Relaxed point defects in Ba2CdSeO6 (Fm-3m)

Each is one defect in a periodic cell, named by the atoms that it adds and removes. Nearby atoms may have rearranged, and its site needn't be the most stable one. Unless it was free, the lattice is the bulk crystal's, which may come from another functional.

Se in place of one O atom (Ba12Cd6O35Se7, charge +4), loosely relaxed in r2SCAN:
60
Lattice="8.1737 4.0869 -4.0869 4.0869 -8.1737 -4.0869 -4.0869 -4.0869 -8.1737" pbc="T T T"
Ba 6.004 -6.075 -14.28
O 5.978 -8.158 -12.35
O 8.354 -6.08 -12.354
O 4.582 -1.972 -12.351
Se 4.126 -8.159 -12.294
Se 8.178 -4.381 -12.278
O 2.296 -8.209 -12.229
O 4.102 -6.355 -12.242
O 6.445 -4.255 -12.19
Cd 4.154 -4.145 -12.221
O 4.186 -8.192 -10.48
O 8.272 -4.168 -10.507
O 5.155 -0.221 -10.501
O 0.013 -4.145 -10.431
Ba 2.102 -6.107 -10.304
Ba 2.196 -10.079 -10.159
Ba 6.139 -6.239 -10.189
Ba 2.082 -2.108 -10.201
O -0.078 -8.146 -9.952
O 4.174 -4.11 -9.954
Ba 6.255 -2.416 -9.743
Cd 4.088 -8.159 -8.263
O 1.689 -7.954 -8.264
O 2.277 -4.137 -8.27
O 4.045 -5.957 -8.197
Cd 0.184 -3.876 -8.204
O 0.027 -1.791 -8.23
Cd 4.146 -0.128 -8.159
Se 8.16 0.007 -8.166
O 8.193 -6.363 -8.11
Se 4.073 -4.173 -8.14
Cd 8.105 -4.169 -8.12
O 4.098 -2.339 -8.104
O 8.274 -1.838 -8.132
Se -2.483 -4.778 -7.969
O 5.906 -4.243 -7.988
O 10.234 -4.14 -8.027
O 6.374 -0.064 -8.011
O -0.981 -5.676 -7.943
O 3.974 -4.193 -6.361
Ba 1.809 -5.932 -6.288
O 8.267 0.022 -6.33
Ba 6.167 -6.098 -6.178
O 3.631 -7.963 -6.109
Ba 2.093 -2.002 -6.146
Ba 6.165 -2.029 -6.059
Ba 6.138 1.905 -6.127
O 8.17 -4.063 -5.903
O -0.098 -4.035 -5.877
O 4.106 0.037 -5.883
Se 3.598 -7.77 -4.434
O 3.734 -6.116 -4.159
O 1.804 -4.032 -4.18
Cd 4.142 -3.989 -4.145
O 4.165 -1.807 -4.134
O 2.284 -0.022 -4.058
Se 4.117 0.016 -4.072
O 5.962 0.052 -4.067
O -0.076 -2.215 -4.037
Ba 2.104 -2.18 -2.365

Se in place of one O atom (Ba12Cd6O35Se7, charge +3, atomic moments summing to 0.8 μB), loosely relaxed in r2SCAN:
60
Lattice="8.1737 4.0869 -4.0869 4.0869 -8.1737 -4.0869 -4.0869 -4.0869 -8.1737" pbc="T T T"
Ba 6.04 -6.11 -14.277
O 2.265 -8.21 -12.27
Se 4.084 -8.171 -12.255
O 4.06 -6.359 -12.271
Se 8.158 -4.341 -12.261
O 5.902 -8.18 -12.228
O 8.354 -6.035 -12.241
O 6.418 -4.295 -12.206
Cd 4.158 -4.14 -12.231
O 4.745 -1.98 -12.249
O 0.009 -4.056 -10.479
O 8.212 -4.06 -10.5
O 4.06 -8.148 -10.437
O 3.995 0.154 -10.425
Ba 2.073 -6.111 -10.283
Ba 2.093 -10.183 -10.172
Ba 6.117 -6.235 -10.174
Ba 2.122 -2.034 -10.227
O -0.069 -8.169 -9.945
O 4.199 -4.155 -9.946
Ba 6.206 -2.339 -9.783
O 2.322 -4.208 -8.256
Cd 4.054 -8.169 -8.208
O 1.694 -7.957 -8.238
O 8.189 -6.331 -8.204
O -0.735 -5.799 -8.191
O 10.328 -4.188 -8.202
Cd 0.27 -3.882 -8.24
Cd 4.091 -0.095 -8.194
Se 8.163 -0.011 -8.193
O 4.128 -5.962 -8.135
Se 4.1 -4.17 -8.127
Cd 8.149 -4.134 -8.116
O 4.061 -2.339 -8.136
O 8.248 -1.855 -8.116
O -0.028 -1.816 -8.122
O 6.36 -0.072 -8.148
O 5.933 -4.18 -7.997
Se -2.202 -4.806 -7.925
O 8.2 0.038 -6.359
O 4 -4.133 -6.345
Ba 6.149 -6.11 -6.19
Ba 1.917 -6.032 -6.222
Ba 6.167 1.96 -6.152
Ba 2.081 -1.998 -6.113
Ba 6.147 -2.033 -6.073
O 3.89 -8.092 -5.996
O -0.055 -4.124 -5.91
O 8.213 -4.136 -5.882
O 4.154 0.008 -5.916
Se 3.788 -7.843 -4.233
O 3.867 -6.152 -4.183
O 1.812 -4.068 -4.165
Cd 4.119 -3.99 -4.119
O -0.073 -2.242 -4.137
O 4.195 -1.791 -4.111
O 2.299 -0.021 -4.124
Se 4.131 0.039 -4.104
O 5.984 0.091 -4.075
Ba 2.069 -2.148 -2.394

Se in place of one O atom (Ba12Cd6O35Se7, charge +1, atomic moments summing to 0.8 μB), loosely relaxed in r2SCAN:
60
Lattice="8.1737 4.0869 -4.0869 4.0869 -8.1737 -4.0869 -4.0869 -4.0869 -8.1737" pbc="T T T"
Ba 6.025 -6.076 -14.203
O 2.243 -8.251 -12.257
Se 8.175 -4.118 -12.263
O 4.826 -1.811 -12.265
Se 4.062 -8.213 -12.242
O 5.876 -8.216 -12.21
O 4.037 -6.382 -12.225
O 8.247 -5.945 -12.248
O 6.37 -4.219 -12.242
Cd 4.142 -4.056 -12.246
O 0.043 -4.105 -10.473
O 4.047 -8.222 -10.42
O 8.2 -4.114 -10.435
O 3.753 0.105 -10.414
Ba 2.087 -6.158 -10.248
Ba 6.141 -6.184 -10.231
Ba 2.026 -2.048 -10.179
Ba 2.053 -10.157 -10.117
O -0.003 -8.232 -10.016
O 4.152 -4.086 -9.987
Ba 6.233 -2.239 -9.988
O 1.829 -8.146 -8.202
O -0.068 -6.396 -8.196
O 8.155 -6.352 -8.169
O 4.108 -5.914 -8.198
O 10.226 -4.262 -8.213
Cd 0.242 -4.117 -8.211
O 2.33 -4.089 -8.214
Se 4.118 -4.107 -8.166
Se 11.873 -3.807 -8.174
O 4.126 -2.285 -8.155
O -0.031 -1.891 -8.176
Cd 4.078 -0.02 -8.201
O 6.35 -0.035 -8.191
Cd 4.099 -8.17 -8.15
Se -2.221 -4.409 -8.105
O 5.93 -4.143 -8.104
Cd 8.1 -4.098 -8.139
O 8.227 -1.828 -8.123
O 4.074 -4.119 -6.363
O 8.162 0.047 -6.345
Ba 1.957 -6.084 -6.217
Ba 6.143 -6.113 -6.206
Ba 6.107 2.024 -6.193
Ba 2.054 -2.027 -6.131
Ba 6.148 -2.007 -6.104
O 3.847 -8.056 -5.928
O 0.002 -4.099 -5.91
O 8.174 -4.121 -5.881
O 4.124 0.015 -5.92
O 3.725 -6.191 -4.079
Se 0.002 -4.086 -4.104
O 1.819 -4.072 -4.118
Cd 4.108 -4.03 -4.119
O -0.026 -2.253 -4.104
O 4.204 -1.807 -4.138
O 2.291 -0.054 -4.098
Se 4.128 0.02 -4.102
O 5.985 0.091 -4.104
Ba 2.147 -2.189 -2.257

Se in place of one Ba atom (Ba11Cd6O36Se7, charge +2), loosely relaxed in r2SCAN:
60
Lattice="8.1737 4.0869 -4.0869 4.0869 -8.1737 -4.0869 -4.0869 -4.0869 -8.1737" pbc="T T T"
Ba 6.198 -6.197 -14.363
Se 4.087 -8.176 -12.443
O 2.314 -8.128 -12.326
Cd 4.03 -4.11 -12.294
Se 7.955 -4.107 -12.298
O 5.852 -8.184 -12.163
O 4.114 -6.405 -12.162
O 8.03 -5.878 -12.238
O 6.239 -4.013 -12.178
O 4.049 -1.861 -12.232
Se 4.068 -0.02 -12.242
O 8.305 -4.083 -10.549
O 0.001 -4.105 -10.441
O 4.034 -0.02 -10.449
O 3.886 -8.361 -10.212
Ba 2.011 -6.07 -10.229
Ba 6.113 -6.141 -10.194
Ba 2.057 -2.077 -10.246
Ba 6.037 -1.994 -10.24
O -0.15 -8.193 -9.977
O 4.058 -4.059 -10.003
Se 2.738 -9.549 -9.624
O 2.065 -8.434 -8.468
O -2.301 -4.158 -8.261
Cd 8.153 -4.168 -8.263
O 0.094 -6.432 -8.233
O 8.175 -6.388 -8.178
O 4.003 -5.853 -8.226
Se 4.072 -4.053 -8.186
O 5.902 -4.101 -8.193
O 10.398 -4.112 -8.155
O 2.233 -4.034 -8.159
O 4.103 -2.234 -8.165
O -0.001 -1.773 -8.233
Se 8.162 -0.224 -8.204
O 6.403 -0.083 -8.152
Cd 4.142 0.058 -8.237
Cd -0.077 -4.032 -8.122
O 8.22 -1.94 -8.091
Cd 4.308 -7.939 -7.94
O 4.096 -4.085 -6.35
O 8.199 0.117 -6.443
Ba 2.06 -6.128 -6.151
Ba 2.115 -2.068 -6.159
Ba 6.064 -2.067 -6.149
Ba 6.122 2.009 -6.109
Ba 6.15 -6.115 -6.041
O 8.218 -4.041 -5.993
O 3.988 -8.298 -5.881
O 0.001 -4.252 -5.887
O 4.104 -0.027 -5.94
O -0.202 -2.011 -4.395
O 4.017 -6.384 -4.198
O 1.755 -4.02 -4.138
O 4.103 -1.865 -4.101
O 2.313 -0.063 -4.138
Se 4.105 -0.031 -4.099
O 5.914 -0.03 -4.102
Cd 4.144 -4.17 -4.041
Ba 2.038 -2.027 -2.063

Se in place of one Cd atom (Ba12Cd5O36Se7, charge +4), loosely relaxed in r2SCAN:
60
Lattice="8.1737 4.0869 -4.0869 4.0869 -8.1737 -4.0869 -4.0869 -4.0869 -8.1737" pbc="T T T"
Se 8.151 -8.174 -16.301
Ba 6.148 -6.15 -14.343
Se 4.073 -8.176 -12.517
O 4.062 -6.409 -12.262
O 8.176 -5.826 -12.262
Cd 4.017 -4.089 -12.273
O 6.203 -4.08 -12.265
Se 7.906 -4.071 -12.276
O 2.322 -8.192 -12.246
O 5.83 -8.155 -12.231
O 4.079 -1.836 -12.168
O 8.172 -4.059 -10.523
O 0.056 -4.09 -10.437
O 4.062 0.031 -10.38
Ba 1.982 -10.246 -10.291
Ba 1.966 -6.092 -10.282
Ba 2.027 -2.046 -10.283
Ba 6.076 -1.992 -10.266
Ba 6.109 -6.196 -10.169
O 4.079 -8.167 -10.056
O 0.001 -8.164 -9.939
O 4.074 -4.211 -9.915
Se 3.829 -8.177 -8.408
Cd 8.146 -4.176 -8.276
O 2.184 -8.168 -8.153
O 0.006 -6.397 -8.176
O 8.225 -6.366 -8.194
O 2.325 -4.196 -8.159
O 5.827 -4.154 -8.172
Cd 0.011 -4.076 -8.18
Se 4.074 -3.874 -8.176
O 4.066 -2.167 -8.203
O 8.138 -1.931 -8.213
Se 8.167 -0.227 -8.196
Cd 4.073 0.094 -8.157
O 6.425 0.102 -8.204
O -2.253 -4.076 -8.087
O 10.414 -4.065 -8.107
O 0.02 -1.764 -8.147
O 4.265 -6.628 -7.977
O 4.088 -4.139 -6.42
O 8.169 0.038 -6.443
Ba 2.106 -6.186 -6.127
Ba 6.114 -6.242 -6.121
Ba 2.038 -1.99 -6.082
Ba 6.082 -2.022 -6.11
Ba 6.161 2.061 -6.102
O 8.164 -4.088 -6.043
O 4.139 -0.039 -5.955
O 0.004 -3.994 -5.862
O 4.086 -8.179 -5.782
Cd 4.072 -4.089 -4.1
O 1.743 -4.034 -4.1
O 4.144 -1.877 -4.115
O 2.369 -0.025 -4.105
Se 4.112 -0.012 -4.11
O 5.93 -0.022 -4.115
O 4.07 -6.301 -4.029
O 0.167 -1.558 -3.905
Ba 2.027 -1.932 -2.053

Se in place of one Cd atom (Ba12Cd5O36Se7, charge +2), relaxed in r2SCAN:
60
Lattice="8.1737 4.0869 -4.0869 4.0869 -8.1737 -4.0869 -4.0869 -4.0869 -8.1737" pbc="T T T"
Ba 6.146 -6.173 -14.345
Se 4.067 -8.18 -12.464
O 8.2 -5.869 -12.281
Cd 4.024 -4.098 -12.269
O 6.244 -4.112 -12.284
Se 7.958 -4.102 -12.281
O 2.311 -8.178 -12.211
O 5.838 -8.17 -12.223
O 4.076 -6.41 -12.219
O 4.089 -1.83 -12.225
Se 4.074 -0.002 -12.226
O 8.199 -4.099 -10.525
O 0.04 -4.103 -10.429
O 4.066 0.005 -10.394
Ba 2.026 -10.237 -10.244
Ba 2.043 -6.115 -10.197
Ba 2.054 -2.083 -10.235
Ba 6.053 -2.047 -10.223
Ba 6.067 -6.19 -10.141
O 0.024 -8.189 -9.955
O 4.099 -8.169 -10.011
O 4.07 -4.063 -10.013
Se 3.952 -8.311 -8.302
Cd 8.159 -4.168 -8.254
O 2.239 -8.166 -8.15
O 0.018 -6.425 -8.183
O 8.224 -6.369 -8.173
O 4.083 -5.829 -8.156
Cd -0.002 -4.089 -8.181
O 2.234 -4.052 -8.151
Se 4.079 -4.062 -8.181
O 5.918 -4.043 -8.193
O 4.08 -2.241 -8.178
O 8.171 -1.918 -8.188
Se 8.169 -0.206 -8.188
Cd 4.067 0.006 -8.157
O 6.404 0.033 -8.19
O -2.247 -4.075 -8.105
O 10.416 -4.077 -8.13
O -0.009 -1.766 -8.135
O 8.17 0.02 -6.414
O 4.098 -4.049 -6.335
Ba 2.119 -6.164 -6.181
Ba 6.058 -6.202 -6.197
Ba 6.054 -2.059 -6.141
Ba 2.059 -2.042 -6.123
Ba 6.147 2.045 -6.117
O 8.154 -4.079 -5.998
O 0.004 -4.052 -5.866
O 4.11 -0.014 -5.944
O 4.102 -8.143 -5.813
O 1.761 -4.052 -4.086
Cd 4.085 -4.087 -4.096
O 4.108 -1.857 -4.1
O 0.019 -1.85 -4.065
O 2.342 -0.002 -4.085
Se 4.108 -0.019 -4.092
O 5.918 -0.035 -4.112
O 4.074 -6.318 -4.025
Ba 2.002 -1.961 -2.09

One O vacancy (Ba26Cd13O77Se13, charge +2), loosely relaxed in r2SCAN:
129
Lattice="12.2606 0 -4.0869 4.0869 -12.2606 0 0 4.0869 -12.2606" pbc="T T T"
O 12.285 -4.099 -14.526
O 8.199 0.011 -14.522
Ba 10.229 -6.119 -14.304
Ba 14.287 -6.08 -14.257
Ba 10.23 -2.049 -14.308
Ba 10.2 1.994 -14.26
O 12.313 -8.171 -14.093
O 12.269 0.003 -14.094
Cd 8.308 -8.17 -12.261
O 10.504 -8.17 -12.269
Se 12.31 -8.171 -12.27
O 14.136 -8.173 -12.288
O 4.283 -6.436 -12.261
O 12.308 -6.346 -12.269
O 8.12 -5.951 -12.262
Cd 4.104 -4.069 -12.26
O 6.353 -4.076 -12.261
Se 8.174 -4.092 -12.261
O 9.989 -4.134 -12.261
Cd 12.263 -4.079 -12.252
O 8.194 -2.274 -12.26
O 4.113 -1.797 -12.259
O 12.272 -1.822 -12.272
O 2.269 0.003 -12.259
Se 4.091 0.014 -12.257
O 10.45 -0.002 -12.269
Se 12.269 -0.004 -12.265
O 5.909 0.058 -12.257
O 12.269 1.827 -12.271
O 4.036 1.872 -12.258
O 8.22 2.265 -12.271
Cd 8.179 -0.008 -12.247
O 4.289 -8.173 -10.527
O 12.316 -8.17 -10.453
O 12.273 0.002 -10.453
O 8.18 -4.094 -10.442
O 4.099 0.02 -10.438
Ba 10.238 -6.122 -10.217
Ba 14.325 -6.126 -10.213
Ba 2.058 -2.047 -10.217
Ba 6.142 -2.031 -10.213
Ba 10.227 -2.041 -10.219
Ba 6.156 2.043 -10.21
Ba 10.236 2.045 -10.216
Ba 6.175 -6.054 -10.147
Ba 2.09 1.969 -10.143
O 8.124 -8.174 -10.04
O 4.098 -4.09 -10.005
O 12.273 -4.082 -9.99
O 8.204 0.003 -9.98
O 12.284 -10.433 -8.161
Cd 4.113 -8.172 -8.162
O 6.357 -8.171 -8.17
Se 8.178 -8.173 -8.185
O 9.994 -8.177 -8.226
Cd 12.267 -8.163 -8.19
O 14.542 -8.17 -8.165
O 8.185 -6.354 -8.186
O 4.1 -5.912 -8.182
O 12.273 -5.903 -8.17
O 2.279 -4.084 -8.178
Se 4.098 -4.084 -8.175
O 5.924 -4.087 -8.178
Cd 8.188 -4.084 -8.172
O 10.448 -4.084 -8.173
Se 12.27 -4.087 -8.174
O 4.105 -2.266 -8.178
O 12.266 -2.258 -8.165
O 8.194 -1.819 -8.162
O 1.836 -0.001 -8.181
Cd 4.11 -0.008 -8.159
O 6.372 0.006 -8.165
Se 8.191 0.004 -8.162
Cd 12.27 0.001 -8.185
O 4.094 2.267 -8.186
O 10.025 0.002 -8.14
O 8.199 -8.173 -6.369
O 4.105 -4.086 -6.358
O 12.266 -4.079 -6.345
O 8.197 0.003 -6.338
Ba 14.28 -10.168 -6.177
Ba 10.197 -2.087 -6.173
Ba 6.139 -10.215 -6.132
Ba 10.222 -10.213 -6.138
Ba 6.15 -6.128 -6.123
Ba 10.237 -6.133 -6.136
Ba 14.319 -6.131 -6.131
Ba 2.049 -2.048 -6.14
Ba 6.138 -2.049 -6.128
O 4.107 -8.173 -5.894
O 12.279 -8.187 -5.915
O 8.2 -4.078 -5.906
O 4.1 0.002 -5.893
O 8.169 -10.437 -4.076
O 4.101 -9.999 -4.076
O 12.286 -10.009 -4.09
Se 4.102 -8.167 -4.082
O 5.93 -8.17 -4.077
Cd 8.199 -8.158 -4.1
O 10.458 -8.184 -4.089
Se 12.277 -8.186 -4.09
O 14.113 -8.205 -4.092
O 4.107 -6.351 -4.075
O 12.291 -6.373 -4.09
O 8.206 -5.894 -4.086
O 1.834 -4.084 -4.08
Cd 4.111 -4.093 -4.096
O 6.376 -4.075 -4.085
Se 8.195 -4.076 -4.084
O 10.029 -4.064 -4.086
Cd 12.277 -4.103 -4.089
O 8.207 -2.253 -4.085
O 4.081 -1.818 -4.078
O 12.454 -1.736 -4.088
O 2.256 0.004 -4.096
Se 4.073 0.002 -4.078
Cd 8.109 0.001 -4.085
O 10.412 0.003 -4.087
Se 12.107 0.001 -4.087
O 5.881 0.001 -4.031
O 4.099 -8.174 -2.253
O 4.018 0.002 -2.221
Ba 6.172 -10.135 -2.116
Ba 2.084 -2.119 -2.12
Ba 6.149 -6.116 -2.042
Ba 6.145 -2.05 -2.043
O 8.181 -8.182 -1.82
O 4.098 -4.069 -1.818
O 0.197 0 -1.735

One Cd vacancy (Ba26Cd12O78Se13, charge -2), relaxed in r2SCAN:
129
Lattice="12.2606 0 -4.0869 4.0869 -12.2606 0 0 4.0869 -12.2606" pbc="T T T"
O 12.264 -4.08 -14.53
O 8.172 0.01 -14.507
Ba 10.22 -6.133 -14.305
Ba 14.305 -6.13 -14.312
Ba 10.219 -2.042 -14.306
Ba 10.217 2.051 -14.305
O 12.257 -8.163 -14.082
O 12.259 0 -14.08
O 5.907 -8.177 -12.261
Cd 8.173 -8.175 -12.257
O 10.438 -8.165 -12.262
Se 12.254 -8.165 -12.256
O 14.079 -8.174 -12.26
O 4.086 -6.352 -12.263
O 12.261 -6.349 -12.257
O 8.173 -5.926 -12.301
Cd 4.09 -4.087 -12.262
O 6.339 -4.092 -12.304
Se 8.172 -4.091 -12.276
O 10.006 -4.094 -12.299
Cd 12.248 -4.085 -12.257
O 14.506 -4.084 -12.271
O 8.175 -2.258 -12.301
O 4.085 -1.823 -12.255
O 12.258 -1.82 -12.258
O 2.265 -0.002 -12.252
Se 4.091 -0.006 -12.253
O 5.906 -0.004 -12.258
O 10.436 -0.001 -12.261
Se 12.252 -0.004 -12.255
O 4.088 1.82 -12.259
O 12.251 1.823 -12.257
O 8.166 2.27 -12.267
Cd 8.171 -0.003 -12.249
O 8.172 -4.093 -10.517
O 4.084 -8.175 -10.44
O 12.257 -8.172 -10.441
O 4.088 0 -10.437
O 12.253 0.001 -10.438
Ba 6.193 -6.067 -10.155
Ba 14.305 -6.132 -10.219
Ba 6.203 -2.115 -10.15
Ba 2.042 -2.04 -10.219
Ba 2.036 2.044 -10.218
Ba 6.129 2.046 -10.219
Ba 10.219 2.044 -10.22
Ba 10.146 -6.063 -10.146
Ba 10.149 -2.116 -10.145
O 8.168 -8.216 -10.009
O 4.048 -4.086 -10.013
O 12.302 -4.087 -10.002
O 8.18 0.038 -10.006
O 12.271 -10.418 -8.175
Cd 4.085 -8.169 -8.175
O 6.335 -8.211 -8.175
Se 8.169 -8.188 -8.176
O 10.002 -8.217 -8.173
Cd 12.257 -8.162 -8.176
O 14.53 -8.177 -8.181
O 8.169 -6.429 -8.176
O 4.044 -5.921 -8.182
O 12.299 -5.92 -8.169
Se 4.072 -4.087 -8.179
O 5.83 -4.088 -8.179
O 10.516 -4.085 -8.169
Se 12.275 -4.086 -8.169
O 4.047 -2.253 -8.179
O 12.302 -2.252 -8.166
O 8.179 -1.744 -8.172
O 1.817 0.004 -8.167
Cd 4.09 -0.012 -8.172
O 6.345 0.044 -8.175
Se 8.178 0.015 -8.172
O 10.012 0.038 -8.173
Cd 12.261 -0.004 -8.173
O 4.076 2.245 -8.173
O 8.167 -8.212 -6.342
O 4.044 -4.086 -6.346
O 12.299 -4.087 -6.335
O 8.179 0.043 -6.339
Ba 6.199 -6.057 -6.203
Ba 10.144 -6.058 -6.198
Ba 6.201 -2.11 -6.203
Ba 10.154 -2.106 -6.193
Ba 6.127 -10.217 -6.128
Ba 10.218 -10.219 -6.129
Ba 14.311 -10.218 -6.13
Ba 14.305 -6.133 -6.129
Ba 2.042 -2.041 -6.129
O 4.094 -8.174 -5.91
O 12.258 -8.173 -5.911
O 4.09 -0.001 -5.907
O 12.263 0.001 -5.908
O 8.175 -4.08 -5.831
O 8.181 -10.442 -4.082
O 4.096 -9.996 -4.091
O 12.259 -9.992 -4.089
Se 4.095 -8.169 -4.094
O 5.91 -8.172 -4.087
Cd 8.175 -8.169 -4.099
O 10.441 -8.168 -4.09
Se 12.255 -8.167 -4.095
O 14.082 -8.171 -4.096
O 4.089 -6.353 -4.09
O 12.262 -6.35 -4.093
O 1.841 -4.089 -4.077
Cd 4.098 -4.088 -4.091
Se 8.175 -4.081 -4.073
Cd 12.256 -4.086 -4.086
O 4.086 -1.824 -4.09
O 12.261 -1.821 -4.085
O 2.268 0.001 -4.088
Se 4.093 -0.007 -4.092
O 5.909 -0.008 -4.086
Cd 8.174 0.002 -4.091
O 10.44 0.004 -4.087
O 8.173 -5.915 -4.047
O 6.342 -4.079 -4.049
O 10.008 -4.081 -4.045
O 8.174 -2.246 -4.047
O 4.088 -8.173 -2.269
O 4.09 -0.009 -2.266
Ba 6.13 -10.224 -2.043
Ba 6.128 -6.131 -2.042
Ba 2.042 -2.044 -2.037
Ba 6.126 -2.04 -2.043
O 8.175 -8.183 -1.842
O 4.083 -4.093 -1.818
Se 0 0 0
